Relaxed structures from a DFT study of gaseous Mn(OH); name: hydroxomanganese

They can include metastable forms and fragments. An ion may have rearranged or come apart. Learned potentials proposed many of the starting structures.

The neutral form of Mn(OH) (1 H, 1 Mn and 1 O atoms, septet), relaxed in ωB97X-D3(BJ):
3
pbc="F F F"
Mn 0.001 -1.173 0.944
O 0.168 0.329 -0.107
H -0.168 0.844 -0.837

The cation of Mn(OH) (1 H, 1 Mn and 1 O atoms, charge +1, sextet), relaxed in ωB97X-D3(BJ):
3
pbc="F F F"
Mn 0.301 -0.68 -1.245
O -0.139 -0.013 0.298
H -0.162 0.693 0.947

The anion of Mn(OH) (1 H, 1 Mn and 1 O atoms, charge -1, sextet), relaxed in ωB97X-D3(BJ):
3
pbc="F F F"
Mn 0.498 0.801 -1.134
O 0.13 -0.466 0.28
H -0.628 -0.335 0.855
